Relaxed crystal structures

BiGaO3 (Pcca), relaxed in HSE06:
{"group": "Pcca", "cell": {"a": 5.441, "b": 5.124, "c": 10.059}, "sites": [["Bi", "4d", 0.25, 0, 0.1069], ["Ga", "4e", 0.25, 0.5, 0.3557], ["O", "4c", 0, 0.3625, 0.25], ["O", "8f", 0.0988, 0.2307, 0.9475]]}

CaHfO3 (R3c), relaxed in HSE06:
{"group": "R3c", "cell": {"a": 5.627, "c": 14.263}, "sites": [["Ca", "6a", 0, 0, 0], ["Hf", "6a", 0, 0, 0.2256], ["O", "18b", 0.0783, 0.3469, 0.297]]}
